Relaxed surfaces of Na4Ga2S5 (P21/c)

Miller indices refer to the conventional cell with roughly a = 7.9 Å, b = 6.1 Å, c = 19.8 Å, beta = 91.2°. A slab's termination, or an adsorbate's site, needn't be the most stable one. Unless it was free, the lattice is the bulk crystal's, which may come from another functional.

A (10-2) slab (16 Ga, 32 Na and 40 S atoms), relaxed in r2SCAN:
88
Lattice="6.1134 0 0 0 25.173 0 0 0 27.2542" pbc="T T F"
Na 4.583 1.26 7.582
Na 4.588 13.846 7.582
S 3.137 6.335 8.675
S 6.033 18.921 8.675
Na 0.068 6.022 8.816
Na 3.111 9.093 8.823
S 0.152 9.506 8.847
Na 2.989 18.608 8.816
Na 6.059 21.68 8.823
S 2.905 22.093 8.847
S 5.937 3.146 8.957
S 3.233 15.732 8.957
S 3.506 11.841 9.1
S 5.664 24.427 9.1
Na 2.95 3.694 9.39
Na 0.107 16.28 9.39
S 2.608 0.915 9.479
S 0.448 13.502 9.479
Ga 5.611 11.475 9.871
Ga 3.56 24.061 9.871
Ga 0.374 1.236 10.037
Ga 2.683 13.822 10.037
Ga 3.416 6.456 10.879
Ga 5.754 19.042 10.879
Ga 0.454 8.83 10.995
Ga 2.603 21.416 10.995
S 5.629 6.847 11.58
S 3.541 19.434 11.58
S 2.602 8.502 11.66
S 0.455 21.088 11.66
Na 6.049 4.033 11.865
Na 3.121 16.619 11.865
S 2.87 4.61 12.053
S 5.9 10.775 12.062
S 0.187 17.196 12.053
S 3.27 23.361 12.062
S 0.007 1.321 12.226
S 3.049 13.908 12.226
Na 3.151 1.554 12.271
Na 6.019 14.14 12.271
Na 2.817 11.208 12.385
Na 0.239 23.794 12.385
Na 1.551 6.649 13.581
Na 1.506 19.235 13.581
Na 4.562 8.724 13.673
Na 4.608 21.31 13.673
Na 3.296 4.165 14.869
Na 5.874 16.751 14.869
Na 0.095 1.232 14.983
S 3.064 1.465 15.028
Na 2.962 13.819 14.983
S 6.106 14.051 15.028
S 0.213 4.598 15.192
S 3.244 10.763 15.201
S 2.843 17.184 15.192
S 5.926 23.349 15.201
Na 0.064 11.34 15.389
Na 2.993 23.926 15.389
S 3.511 6.871 15.595
S 5.659 19.457 15.595
S 0.485 8.525 15.674
S 2.572 21.112 15.674
Ga 5.66 6.543 16.26
Ga 3.51 19.129 16.26
Ga 2.697 8.917 16.375
Ga 0.359 21.503 16.375
Ga 3.43 1.55 17.217
Ga 5.74 14.137 17.217
Ga 0.503 3.898 17.384
Ga 2.554 16.484 17.384
S 5.665 1.871 17.775
S 3.505 14.457 17.775
Na 3.163 11.679 17.864
Na 6.007 24.265 17.864
S 2.607 3.532 18.155
S 0.449 16.118 18.155
S 0.177 12.227 18.297
S 2.88 24.813 18.297
S 5.961 5.866 18.408
Na 3.002 6.279 18.431
Na 6.046 9.351 18.438
S 3.209 18.453 18.408
Na 0.054 18.866 18.431
Na 3.124 21.937 18.438
S 2.976 9.038 18.579
S 0.081 21.624 18.579
Na 1.526 1.526 19.672
Na 1.531 14.113 19.672

A (011) slab (16 Ga, 32 Na and 40 S atoms), relaxed in r2SCAN with the first 36 atoms held:
88
Lattice="7.9649 0 0 -0.4428 20.7654 0 0 0 26.1061" pbc="T T F"
Ga 4.975 11.818 10.85
S 6.851 2.626 11.111
Na 0.794 4.705 11.31
Na 5.109 5.052 11.266
Na 0.572 15.091 11.299
Na 6.927 20.38 11.372
Na 4.887 15.354 11.531
S 2.806 6.481 11.759
Ga 1.162 7.96 11.876
Na 0.374 11.647 11.881
S 2.584 16.811 11.927
S 6.872 17.528 11.911
S 7.093 7.064 12.175
Na 4.585 8.513 12.219
S 1.622 20.322 12.51
Ga 0.941 18.1 12.663
Na 4.363 18.751 12.69
S 5.679 11.055 12.854
S 1.843 9.711 13.252
Na 3.159 2.015 13.416
Ga 6.581 2.665 13.444
S 5.9 0.443 13.596
Na 2.937 12.253 13.887
S 0.429 13.701 13.931
S 0.65 3.237 14.195
S 4.938 3.954 14.179
Na 7.148 9.118 14.226
Ga 6.36 12.805 14.23
S 4.716 14.285 14.347
Na 2.635 5.412 14.575
Na 0.595 0.386 14.734
Na 6.95 5.675 14.807
Na 2.413 15.713 14.84
Na 6.729 16.061 14.796
S 0.671 18.139 14.995
Ga 2.547 8.947 15.257
S 1.899 11.51 7.247
S 5.862 2.336 7.694
Na 3.341 3.745 7.891
Na 2.556 14.004 8.122
Ga 6.606 4.407 8.191
Na 7.35 11.115 8.196
S 0.763 4.829 8.338
S 0.455 15.814 8.36
S 5.016 5.844 8.535
S 4.587 15.933 8.644
Na 0.544 1.931 8.744
Ga 6.494 14.982 8.757
Na 2.535 7.09 8.998
Na 6.643 18.08 9.042
S 0.712 20.067 8.961
Ga 2.596 10.816 9.171
Na 2.378 17.716 9.208
Na 6.652 7.787 9.465
S 4.765 9.97 9.499
Ga 5.2 1.69 9.817
S 0.97 9.272 9.913
S 4.452 20.193 9.897
S 6.704 13.148 10.107
Ga 2.681 0.03 10.372
S 3.078 2.358 10.378
S 2.866 12.617 10.746
S 4.656 8.148 15.36
S 4.444 18.407 15.728
Ga 4.841 20.736 15.734
S 0.818 7.617 15.999
S 3.07 0.572 16.209
S 6.552 11.494 16.193
Ga 2.323 19.075 16.289
S 2.757 10.795 16.608
Na 0.871 12.978 16.641
Na 5.145 3.049 16.899
Ga 4.926 9.949 16.936
S 6.81 0.699 17.145
Na 0.88 2.685 17.064
Na 4.987 13.675 17.108
Ga 1.028 5.783 17.35
Na 6.978 18.834 17.362
S 2.935 4.833 17.462
S 2.506 14.921 17.571
S 7.067 4.951 17.746
S 6.759 15.937 17.768
Na 0.172 9.651 17.91
Ga 0.916 16.359 17.915
Na 4.966 6.761 17.984
Na 4.182 17.02 18.215
S 1.66 18.429 18.412
S 5.623 9.255 18.859

A (010) slab (16 Ga, 32 Na and 40 S atoms), relaxed in r2SCAN:
88
Lattice="7.9649 0 0 -0.4428 19.8451 0 0 0 26.9759" pbc="T T F"
Na 0.178 11.056 7.392
S 5.639 10.669 8.236
S 0.792 17.667 8.283
Na 4.518 8.159 8.757
S 2.967 1.426 8.886
S 0.46 13.267 8.963
Ga 5.039 0.754 9.09
S 2.834 5.809 9.101
S 7 6.621 9.129
S 1.809 9.312 9.147
Na 6.911 15.737 9.07
S 4.47 18.407 9.103
S 6.788 2.072 9.202
Na 5.213 4.458 9.186
Ga 1.128 7.126 9.164
Na 3.108 11.999 9.218
Na 2.362 15.503 9.222
Na 1.186 3.614 9.302
Ga 6.29 12.526 9.338
Ga 2.163 18.957 9.334
S 4.755 14.142 9.357
Na 7.089 18.816 10.246
Na 7.027 9.345 10.271
Ga 2.539 9.265 11.37
Ga 6.619 2.653 11.529
S 6.619 11.813 11.632
S 1.626 19.216 11.576
S 4.642 8.475 11.8
Na 3.151 1.96 11.85
S 4.959 4.065 11.947
Na 0.576 13.853 11.923
S 6.88 16.427 11.949
Na 2.701 5.628 12.008
S 0.679 3.397 12.087
Na 6.836 6.058 12.105
S 2.832 11.409 12.122
Na 4.923 14.217 12.122
Na 4.347 17.8 12.055
S 5.877 0.56 12.219
S 2.569 15.716 12.173
S 0.885 8.014 12.256
Ga 0.949 17.202 12.453
Ga 4.966 10.642 12.574
Na 0.562 0.779 13.425
Na 0.34 10.701 13.551
Ga 5.187 0.719 14.402
Ga 1.171 7.279 14.523
S 0.664 17.937 14.72
S 2.79 5.794 14.803
S 5.656 10.482 14.757
S 3.053 1.486 14.854
Na 5.145 4.295 14.854
Na 4.568 7.877 14.921
S 0.458 13.32 14.889
Na 6.614 15.98 14.871
S 7.101 6.505 15.027
S 4.738 13.987 15.029
Na 2.48 15.551 14.968
Na 0.798 3.931 15.053
Na 2.93 11.882 15.126
S 4.42 18.398 15.176
S 6.84 1.89 15.344
S 1.847 9.293 15.4
Ga 6.398 12.576 15.447
Ga 2.318 19.188 15.606
Na 7.311 8.894 16.73
Na 6.806 19.267 16.705
Ga 6.511 2.603 17.638
S 4.976 4.219 17.619
Ga 2.385 9.034 17.642
Na 0.965 13.537 17.674
Na 3.329 2.076 17.758
Na 2.584 5.58 17.754
S 6.567 11.995 17.774
Na 4.992 14.381 17.79
S 6.778 16.543 17.847
Ga 0.907 17.049 17.812
S 1.588 19.234 17.829
Na 7.132 5.814 17.906
S 4.691 8.485 17.873
Ga 4.818 10.677 17.886
S 2.613 15.731 17.875
S 0.682 3.345 18.013
S 2.746 11.348 18.09
Na 4.297 18.081 18.219
S 5.861 0.746 18.74
S 1.013 7.745 18.693
Na 0.4 1.133 19.584
